Relaxed structures from a DFT study of the reaction O-H* + SiH(NMe2)3 → O-SiH(NMe2)2* + HNMe2 (first ligand exchange) on hydroxylated wurtzite ZnO(0001), with 5.6 bridging OH per nm²

They can include metastable forms and reference structures, such as a clean host or a free molecule. Learned potentials proposed many of the starting structures, and made any amorphous part.

A slab (C4H24N2O54SiZn48), relaxed in r2SCAN+rVV10 with the first 54 atoms held:
133
Lattice="11.174 0 0 -5.587 9.677 0 0 0 30" pbc="T T F"
H 0.863 1.576 6
H 6.45 1.576 6
H 0.863 4.802 6
H 6.45 4.801 6
H 0.863 8.027 6
H 6.45 8.027 6
O 0.86 1.577 6.964
O 6.447 1.577 6.964
O 3.672 3.197 6.997
O 9.259 3.197 6.997
O 0.86 4.803 6.964
O 6.447 4.803 6.964
O -1.915 6.423 6.997
O 3.672 6.423 6.997
O 0.86 8.028 6.964
O 6.447 8.029 6.964
O -1.915 9.648 6.997
O 3.672 9.649 6.997
Zn 4.475 1.585 7.592
Zn 10.062 1.585 7.592
Zn 1.898 3.19 7.625
Zn 7.486 3.19 7.625
Zn -1.112 4.81 7.592
Zn 4.475 4.81 7.592
Zn -3.689 6.416 7.625
Zn 1.899 6.416 7.625
Zn -1.112 8.036 7.592
Zn 4.475 8.036 7.592
Zn -3.689 9.642 7.625
Zn 1.898 9.642 7.625
O 4.606 1.587 9.586
O 10.193 1.587 9.586
O 1.751 3.179 9.559
O 7.339 3.179 9.559
O -0.981 4.812 9.586
O 4.606 4.812 9.586
O 1.752 6.405 9.559
O 7.339 6.405 9.559
O -0.981 8.038 9.586
O 4.606 8.038 9.586
O -3.836 9.63 9.559
O 1.751 9.63 9.559
Zn 3.638 3.2 10.166
Zn 9.225 3.2 10.166
Zn -1.949 6.425 10.166
Zn 3.638 6.425 10.166
Zn -1.949 9.651 10.166
Zn 3.638 9.651 10.166
Zn 0.864 1.565 10.272
Zn 6.451 1.565 10.272
Zn 0.864 4.791 10.272
Zn 6.451 4.79 10.272
Zn 0.864 8.016 10.272
Zn 6.451 8.016 10.272
O 3.615 3.171 12.136
O 9.199 3.207 12.124
O -2.029 6.41 12.105
O -1.998 9.632 12.121
O 3.591 9.656 12.133
O 0.894 1.551 12.226
O 6.476 1.597 12.235
O 0.901 4.796 12.246
O 6.444 4.804 12.214
O 3.566 6.408 12.151
O 0.904 8.031 12.241
O 6.443 8.047 12.221
Zn 4.561 1.547 12.712
Zn 10.157 1.59 12.691
Zn -1.03 4.834 12.689
Zn 4.55 4.802 12.728
Zn -1.037 8.009 12.653
Zn 4.541 8.028 12.702
Zn 1.804 3.155 12.912
Zn 7.392 3.228 12.92
Zn 7.336 6.423 12.921
Zn 1.789 9.664 12.931
Zn 1.769 6.415 12.986
Zn -3.787 9.62 12.973
O 10.146 1.626 14.62
O -1.022 4.902 14.611
O -1.03 7.927 14.554
O 4.45 8.034 14.632
O 4.575 1.456 14.651
O 4.503 4.771 14.663
O 1.85 3.094 14.918
O 7.451 3.28 14.906
O 7.27 6.444 14.875
O 7.382 0.057 14.967
O -3.748 9.595 14.968
O 1.72 6.412 15.082
Zn 9.309 0.018 15.322
Zn 3.759 3.1 15.319
Zn -1.813 3.267 15.329
Zn -1.996 6.437 15.335
Zn 6.36 1.708 15.432
Zn 0.743 4.68 15.433
Zn 3.686 6.397 15.368
Zn -1.831 9.514 15.404
Zn 0.695 8.129 15.469
Zn 0.72 1.528 15.555
Zn 6.277 4.842 15.633
Zn 6.227 8.027 15.562
O 10.887 0.014 16.677
O 5.351 3.071 16.671
O -0.237 3.356 16.677
O 5.239 6.431 16.719
O -0.441 9.123 16.847
H 7.564 4.766 17.336
O -1.734 6.517 17.264
H -0.822 8.406 17.381
H -0.565 3.694 17.531
H 10.794 0.041 17.633
H 5.264 2.924 17.617
H 5.167 6.412 17.677
Si -2.638 5.581 18.176
H -3.217 8.324 18.28
H 8.055 2.781 18.383
H 6.303 8.064 18.875
N -1.802 4.293 18.993
H 9.58 2.198 19.068
C -3.802 7.929 19.112
C 8.803 2.968 19.157
N -3.47 6.541 19.337
H -0.432 5.628 19.843
C -0.852 4.639 20.036
H -3.586 8.535 20.001
H 8.32 2.837 20.137
H -0.026 3.918 20.063
H 5.855 5.942 20.196
C 6.939 5.938 20.402
H 7.245 4.901 20.551
H -1.315 4.653 21.034
H 7.088 6.472 21.349

A slab (C4H24N2O54SiZn48), relaxed in r2SCAN+rVV10 with the first 54 atoms held:
133
Lattice="11.174 0 0 -5.587 9.677 0 0 0 30" pbc="T T F"
H 0.863 1.576 6
H 6.45 1.576 6
H 0.863 4.802 6
H 6.45 4.802 6
H 0.863 8.027 6
H 6.45 8.027 6
O 0.86 1.577 6.964
O 6.447 1.577 6.964
O 3.672 3.197 6.997
O 9.259 3.197 6.997
O 0.86 4.803 6.964
O 6.447 4.803 6.964
O -1.915 6.423 6.997
O 3.672 6.423 6.997
O 0.86 8.028 6.964
O 6.447 8.029 6.964
O -1.915 9.648 6.997
O 3.672 9.648 6.997
Zn 4.475 1.585 7.592
Zn 10.062 1.585 7.592
Zn 1.898 3.19 7.626
Zn 7.486 3.19 7.626
Zn -1.112 4.81 7.592
Zn 4.475 4.81 7.592
Zn -3.688 6.416 7.626
Zn 1.898 6.416 7.626
Zn -1.112 8.036 7.592
Zn 4.475 8.036 7.592
Zn -3.688 9.642 7.626
Zn 1.898 9.642 7.626
O 4.606 1.587 9.586
O 10.193 1.587 9.586
O 1.752 3.179 9.559
O 7.339 3.179 9.559
O -0.981 4.812 9.586
O 4.606 4.812 9.586
O 1.752 6.405 9.559
O 7.339 6.405 9.559
O -0.981 8.038 9.586
O 4.606 8.038 9.586
O -3.836 9.63 9.559
O 1.752 9.63 9.559
Zn 3.638 3.2 10.166
Zn 9.225 3.2 10.166
Zn -1.949 6.425 10.166
Zn 3.638 6.425 10.166
Zn -1.949 9.651 10.166
Zn 3.638 9.651 10.166
Zn 0.864 1.565 10.272
Zn 6.451 1.565 10.272
Zn 0.864 4.791 10.272
Zn 6.451 4.79 10.272
Zn 0.864 8.016 10.272
Zn 6.451 8.016 10.272
O 3.593 3.192 12.125
O 9.168 3.193 12.126
O -2.012 6.424 12.12
O 3.575 6.419 12.134
O 3.587 9.646 12.128
O -2.008 9.651 12.124
O 0.884 1.564 12.226
O 6.479 1.579 12.229
O 0.89 4.797 12.235
O 6.47 4.797 12.231
O 0.892 8.025 12.233
O 6.467 8.026 12.231
Zn 4.563 1.578 12.681
Zn 10.144 1.583 12.684
Zn -1.036 4.811 12.66
Zn 4.556 4.809 12.686
Zn -1.032 8.036 12.659
Zn 4.553 8.032 12.688
Zn 1.79 3.17 12.934
Zn 7.37 3.19 12.966
Zn 1.776 6.413 12.968
Zn 7.36 6.413 12.953
Zn -3.806 9.633 12.962
Zn 1.785 9.645 12.952
O 4.55 1.574 14.607
O 10.127 1.596 14.611
O -1.065 4.836 14.583
O 4.52 4.811 14.614
O -1.055 8.04 14.58
O 4.516 8.032 14.617
O 1.817 3.148 14.935
O 7.394 3.201 14.973
O 1.765 6.404 15.006
O 7.369 6.416 14.956
O -3.785 9.626 14.968
O 1.805 9.652 14.958
Zn 3.725 3.182 15.31
Zn 9.314 3.215 15.32
Zn -1.892 6.442 15.289
Zn 3.704 6.42 15.329
Zn -1.869 9.644 15.315
Zn 3.717 9.661 15.317
Zn 0.683 4.748 15.478
Zn 0.665 8.052 15.534
Zn 0.682 1.566 15.577
Zn 6.275 1.585 15.579
Zn 6.258 4.806 15.578
Zn 6.256 8.026 15.577
O 5.286 3.191 16.701
O -0.284 3.259 16.668
O 5.293 6.421 16.704
O -0.295 9.626 16.688
O 5.283 9.665 16.698
O -0.487 6.493 16.782
H 2.707 5.037 17.474
H 10.747 0.037 17.649
H -0.437 3.568 17.576
H -2.561 5.089 17.565
H -0.443 9.511 17.632
H 5.153 3.179 17.653
H 5.156 6.428 17.655
H 2.781 7.535 17.718
Si -0.197 6.382 18.355
H 1.557 4.129 18.476
C 2.214 5.001 18.465
C -2.41 4.78 18.603
H 8.497 3.719 18.677
C 2.314 7.388 18.711
N 1.474 6.209 18.758
H 1.733 8.283 18.941
N -1.024 4.99 18.998
H -0.602 7.64 19.062
H 3.01 4.843 19.205
H 8.058 5.346 19.231
H 3.13 7.316 19.442
C -0.797 4.597 20.38
H -1.007 3.529 20.51
H 0.241 4.782 20.656
H -1.441 5.148 21.082

A slab (C4H24N2O54SiZn48), relaxed in r2SCAN+rVV10 with the first 54 atoms held:
133
Lattice="11.174 0 0 -5.587 9.677 0 0 0 30" pbc="T T F"
H 0.863 1.576 6
H 6.45 1.576 6
H 0.863 4.802 6
H 6.45 4.802 6
H 0.863 8.027 6
H 6.45 8.027 6
O 0.86 1.577 6.964
O 6.447 1.577 6.964
O 3.672 3.197 6.997
O 9.259 3.197 6.997
O 0.86 4.803 6.964
O 6.447 4.803 6.964
O -1.915 6.423 6.997
O 3.672 6.423 6.997
O 0.86 8.028 6.964
O 6.447 8.029 6.964
O -1.915 9.648 6.997
O 3.672 9.648 6.997
Zn 4.475 1.585 7.592
Zn 10.062 1.585 7.592
Zn 1.898 3.19 7.626
Zn 7.486 3.19 7.626
Zn -1.112 4.81 7.592
Zn 4.475 4.81 7.592
Zn -3.688 6.416 7.626
Zn 1.898 6.416 7.626
Zn -1.112 8.036 7.592
Zn 4.475 8.036 7.592
Zn -3.688 9.642 7.626
Zn 1.898 9.642 7.626
O 4.606 1.587 9.586
O 10.193 1.587 9.586
O 1.752 3.179 9.559
O 7.339 3.179 9.559
O -0.981 4.812 9.586
O 4.606 4.812 9.586
O 1.752 6.405 9.559
O 7.339 6.405 9.559
O -0.981 8.038 9.586
O 4.606 8.038 9.586
O -3.836 9.63 9.559
O 1.752 9.63 9.559
Zn 3.638 3.2 10.166
Zn 9.225 3.2 10.166
Zn -1.949 6.425 10.166
Zn 3.638 6.425 10.166
Zn -1.949 9.651 10.166
Zn 3.638 9.651 10.166
Zn 0.864 1.565 10.272
Zn 6.451 1.565 10.272
Zn 0.864 4.791 10.272
Zn 6.451 4.79 10.272
Zn 0.864 8.016 10.272
Zn 6.451 8.016 10.272
O 3.586 3.194 12.123
O 9.162 3.198 12.139
O -2.022 6.426 12.121
O 3.556 6.435 12.142
O -1.961 9.623 12.119
O 3.629 9.673 12.117
O 0.909 1.543 12.245
O 6.468 1.584 12.212
O 6.436 4.766 12.222
O 0.889 8.033 12.237
O 6.458 8.026 12.216
O 0.894 4.804 12.259
Zn 4.562 1.575 12.701
Zn 10.161 1.606 12.698
Zn -1.044 4.821 12.66
Zn 4.53 4.817 12.702
Zn -1.023 8.015 12.734
Zn 4.55 8.039 12.693
Zn 1.799 3.166 12.922
Zn 7.323 6.389 12.896
Zn -3.743 9.587 12.935
Zn 1.813 9.668 12.899
Zn 7.347 3.173 12.987
Zn 1.765 6.441 12.993
O 4.495 1.6 14.604
O -0.952 1.693 14.648
O -1.058 4.867 14.591
O 4.425 4.854 14.625
O 4.523 8.07 14.619
O -1.027 7.917 14.659
O 7.525 0.051 14.847
O 7.244 6.358 14.87
O -3.664 9.512 14.936
O 1.776 3.128 14.982
O 7.361 3.177 14.986
O 1.702 6.466 15.092
Zn -2.043 6.422 15.244
Zn 9.375 0.053 15.315
Zn 3.718 3.19 15.335
Zn 9.274 3.251 15.299
Zn 0.841 1.415 15.374
Zn 0.719 4.747 15.381
Zn 3.671 6.485 15.365
Zn 0.747 8.258 15.526
Zn -1.737 9.607 15.471
Zn 6.191 4.785 15.577
Zn 6.267 7.99 15.556
Zn 6.233 1.526 15.661
O -0.145 9.633 16.621
O 10.968 0.08 16.663
O 5.241 3.28 16.712
O 5.242 6.498 16.718
O -0.547 3.844 16.869
H -1.306 5.04 17.211
O -1.844 5.937 17.233
H 10.892 0.074 17.621
H -0.27 3.304 17.616
H 5.125 3.268 17.666
H 5.143 6.504 17.674
H 7.312 4.934 18.283
H -2.11 8.185 18.271
H 1.602 7.394 18.405
H 0.36 8.657 18.465
Si -1.745 6.796 18.644
C 0.802 7.829 19.029
C 7.268 5.16 19.348
H 1.12 5.176 19.415
N -0.198 6.831 19.36
H 6.3 5.643 19.558
N -2.793 5.995 19.741
H 7.277 4.21 19.9
H 1.278 8.215 19.94
C 0.356 5.674 20.031
H -0.43 4.95 20.254
H 0.835 5.961 20.976
C -2.823 6.345 21.146
H -3.744 6.883 21.413
H -1.973 6.98 21.396
H -2.774 5.448 21.776
